Relaxed structures: amorphous Si67P17Li16 oxide

A learned potential made each cell by melting and quenching, and DFT then relaxed it at 0 K.

A cell of the glass, with its volume free (Li6O66P6Si24), relaxed in r2SCAN+rVV10:
102
Lattice="11.1811 0 0 0 11.1811 0 0 0 11.1811" pbc="T T T"
O 0.258 0.442 0.148
O 10.073 3.453 0.058
O 6.183 11.09 0.174
O 2.763 1.236 0.51
O 1.728 4.904 0.656
O 9.481 7.174 0.707
Si 7.71 10.967 0.7
O 2.054 9.841 0.867
Si 1.626 0.222 1.046
Li 7.575 7.16 1.132
O 6.64 5.178 1.162
O 4.268 5.545 1.202
O 2.389 7.37 1.151
O 7.804 9.539 1.528
Si 2.728 5.829 1.551
O 8.308 0.937 1.689
O 0.077 8.498 1.9
Si 1.704 8.625 1.882
Li 10.489 4.266 1.966
P 10.232 7.291 2.004
Si 5.423 4.948 2.319
O 10.896 6.088 2.525
O 1.438 0.445 2.613
O 4.334 3.814 2.95
O 9.144 7.886 3.048
Si 8.447 9.362 3.024
Si 9.223 0.904 3.051
O 10.568 1.793 3.098
O 2.441 5.535 3.118
O 1.691 3.07 3.277
O 6.656 4.048 3.296
O 9.19 4.094 3.329
O 5.534 6.34 3.281
O 9.568 10.498 3.267
O 2.272 8.861 3.357
Si 0.95 1.666 3.56
Si 2.918 4.067 3.685
P 7.941 4.34 4.047
O 7.233 9.508 4.068
O 8.321 1.295 4.326
O 3.55 1.204 4.52
O 4.566 9.325 4.543
O 7.791 5.826 4.614
Si 6.196 6.27 4.745
Si 2.979 9.129 4.765
O 1.119 1.25 5.129
Si 6.061 9.205 5.14
O 3.061 4.211 5.307
O 7.857 3.582 5.428
O 6.233 7.654 5.533
P 2.611 0.8 5.585
O 2.382 10.368 5.596
Si 8.296 2.05 5.737
O 5.519 5.148 5.66
O 2.596 7.822 5.691
Si 4.142 4.751 6.366
O 9.703 2.112 6.516
O 6.238 10.109 6.454
O 7.23 1.344 6.697
O 2.843 1.133 7.012
O 1.218 6.272 7.039
Li 8.336 6.392 7.016
O 3.664 6.154 7.097
P 2.491 7.156 7.093
Si 6.999 11.131 7.452
O 4.451 3.746 7.566
O 0.097 3.893 7.574
Si 10.275 2.668 7.914
O 9.891 6.234 7.925
O 8.415 10.454 7.938
Si 0.08 5.492 7.967
O 7.003 7.181 8.064
O 2.548 8.116 8.219
Li 3.162 10.867 8.173
O 6.105 0.271 8.741
O 10.771 1.414 8.77
O 9.054 3.216 8.875
Si 4.378 3.898 9.169
Si 9.114 9.944 9.309
O 10.741 10.08 9.275
O 1.883 0.502 9.382
P 7.136 7.798 9.39
O 0.6 5.492 9.542
O 3.144 4.881 9.578
O 8.639 8.371 9.57
Si 0.285 0.318 9.695
O 4.055 2.386 9.719
O 5.699 4.614 9.722
O 6.288 9.046 9.663
O 4.011 10.282 9.835
Li 9.794 6.647 9.99
Li 2.969 8.77 10.008
Si 5.547 10.521 9.953
O 1.522 2.958 10.079
Si 2.633 1.768 10.169
O 8.492 5.195 10.218
Si 1.711 4.556 10.27
P 8.894 3.658 10.375
O 6.809 6.852 10.562
O 8.639 10.855 10.555
Si 6.881 4.996 10.753
O 7.495 3.248 10.856

A cell of the glass, with its volume free (Li4O63P6Si23), relaxed in r2SCAN+rVV10:
96
Lattice="11.3633 0 0 0 11.3633 0 0 0 11.3633" pbc="T T T"
P 5.127 5.687 0.023
Si 6.865 10.453 0.05
O 8.818 6.97 0.057
O 1.594 10.382 0.068
O 5.947 4.362 0.281
O 6.159 6.826 0.264
Si 7.501 7.713 0.564
O 5.394 10.219 0.671
O 9.565 4.714 0.979
O 7.897 11.166 1.071
O 4.157 5.742 1.219
O 1.352 1.208 1.417
O 0.011 3.242 1.522
Si 1.818 10.995 1.535
O 10.184 1.037 1.592
O 3.761 8.283 1.778
Si 4.492 9.744 1.927
P 0.081 1.853 2.005
O 7.463 8.143 2.127
O 3.331 10.853 2.07
Si 8.904 0.199 2.241
O 0.674 5.493 2.221
Si 10.504 4.857 2.319
Si 4.029 6.818 2.459
O 0.844 10.41 2.647
O 9.572 10.286 2.947
O 9.756 6.184 3.077
O 5.456 6.885 3.202
O 5.503 9.56 3.209
O 8.092 1.067 3.313
O 2.922 6.18 3.393
Si 6.411 8.186 3.378
O 11.157 8.31 3.522
O 0.204 1.714 3.573
Si 1.528 5.447 3.614
Si 11.015 9.881 3.574
O 10.341 3.924 3.693
O 1.62 3.892 4.126
Si 10.615 6.963 4.201
Si 0.2 3.159 4.419
O 0.578 6.168 4.715
O 7.099 8.123 4.821
Si 7.89 1.349 4.892
O 8.132 2.938 5.034
O 11.104 10.457 5.082
O 3.942 0.534 5.233
O 3.745 8.169 5.327
Li 4.028 9.949 5.263
O 6.39 1.033 5.372
O 7.513 5.605 5.411
O 9.842 7.328 5.56
O 8.926 0.438 5.732
O 11.269 2.972 5.988
Si 7.841 4.163 6.042
Si 6.95 7.017 6.03
P 5.091 0.578 6.166
Si 10.113 10.856 6.3
O 5.485 6.931 6.631
P 3.921 7.378 6.601
O 3.15 6.103 6.771
O 6.518 3.795 6.878
O 5.344 10.637 6.861
O 9.137 4.222 7.029
Si 9.457 7.909 6.997
O 9.558 9.511 7.011
O 4.946 1.731 7.269
Si 10.619 3.657 7.304
O 7.936 7.451 7.259
O 10.92 0.311 7.419
O 0.099 4.989 7.753
Si 6.136 2.63 7.894
O 3.714 8.256 7.859
O 10.433 7.25 8.148
O 7.46 1.709 8.211
Li 4.284 10.007 8.327
O 10.713 2.634 8.546
Li 1.95 8.296 8.498
Li 3.17 5.95 8.679
Si 10.796 1.034 8.848
P 11.329 6.148 8.774
O 1.305 6.629 9.149
O 0.862 9.607 9.177
O 5.801 3.351 9.303
O 3.015 10.956 9.439
O 9.419 0.646 9.633
Si 7.885 1.144 9.677
O 0.722 0.678 9.773
P 1.612 10.698 9.854
O 10.534 5.581 9.983
O 8.035 4.789 10.143
O 4.468 5.764 10.085
O 6.839 11.337 10.07
Si 6.877 3.694 10.465
O 7.665 2.322 10.805
Si 9.242 5.484 10.982
O 7.437 9.014 10.996

A cell of the glass, with its volume free (Li6O64P6Si23), relaxed in r2SCAN+rVV10:
99
Lattice="10.8913 0 0 0 10.8913 0 0 0 10.8913" pbc="T T T"
O 4.024 0.61 0.043
O 1.296 8.068 0.018
Si 2.109 6.647 0.219
O 1.453 1.471 0.28
Si 10.801 4.929 0.365
P 8.296 0.865 0.655
O 9.766 1.451 0.681
O 7.97 6.901 0.713
Si 9.477 7.427 0.759
O 7.324 1.985 0.912
P 4.278 10.194 0.919
O 5.484 7.029 1.109
O 0.202 3.603 1.211
Si 0.288 1.977 1.267
O 10.417 6.203 1.296
O 2.981 9.751 1.494
O 2.419 6.208 1.738
O 9.711 8.656 1.809
O 5.411 10.5 1.816
Si 6.887 7.002 1.907
Li 1.261 9.4 1.936
O 8.227 10.833 1.944
Li 6.041 1.33 2.201
Si 8.512 9.393 2.645
O 0.534 1.291 2.684
O 7.235 8.391 2.694
O 7.123 5.741 2.893
Si 2.385 6.483 3.322
O 1.693 7.979 3.338
O 5.218 1.877 3.769
O 1.933 2.834 3.948
O 3.855 6.5 4.019
O 1.122 10.253 3.954
Si 1.411 1.203 4.09
O 1.479 5.41 4.137
O 9.077 9.642 4.119
O 7.808 3.479 4.229
Si 7.316 5.039 4.339
O 3.018 0.721 4.352
P 1.685 8.973 4.575
P 4.43 1.119 4.75
Si 1.976 4.066 4.949
O 5.885 5.124 5.062
O 8.239 0.941 5.224
O 3.001 8.971 5.236
O 5.119 10.665 5.174
Si 4.421 5.696 5.338
O 8.418 5.765 5.289
O 0.479 1.368 5.425
O 0.601 8.274 5.443
Si 8.083 2.522 5.519
O 3.427 4.453 5.544
Si 8.657 10.288 5.529
O 7.302 9.558 6.032
O 4.321 1.886 6.132
O 9.449 2.957 6.253
O 1.13 3.693 6.305
O 6.83 2.776 6.525
Si 5.898 10.131 6.51
Si 0.064 2.458 6.59
O 4.478 6.594 6.694
O 9.771 10.02 6.666
Si 8.487 6.44 6.768
O 9.603 7.546 6.817
Si 10.821 8.713 6.877
O 7.029 7.053 7.049
Li 3.057 9.141 7.034
Si 5.582 2.018 7.189
O 1.291 9.99 7.163
O 5.1 8.953 7.284
O 6.04 0.495 7.519
Si 5.576 7.391 7.587
O 0.059 1.425 7.912
O 8.681 5.29 7.943
Li 1.631 4.63 8.215
O 0.618 7.965 8.248
Si 1.025 0.171 8.324
O 10.731 3.873 8.351
O 5.076 2.668 8.548
O 3.504 4.652 8.452
P 9.336 4.185 8.818
O 2.435 0.799 8.853
Li 9.037 1.18 8.938
O 8.402 3.026 9.021
O 5.656 7.236 9.187
P 4.328 3.829 9.365
O 0.322 10.209 9.561
Si 0.303 8.579 9.701
O 3.3 2.975 10.227
O 5.381 4.396 10.246
O 9.766 7.996 10.171
O 8.182 0.122 10.266
Si 2.801 1.443 10.305
O 9.517 4.841 10.25
O 3.469 6.842 10.324
Li 6.945 3.288 10.43
O 1.233 5.437 10.427
Si 4.894 7.543 10.575
O 4.725 9.165 10.671
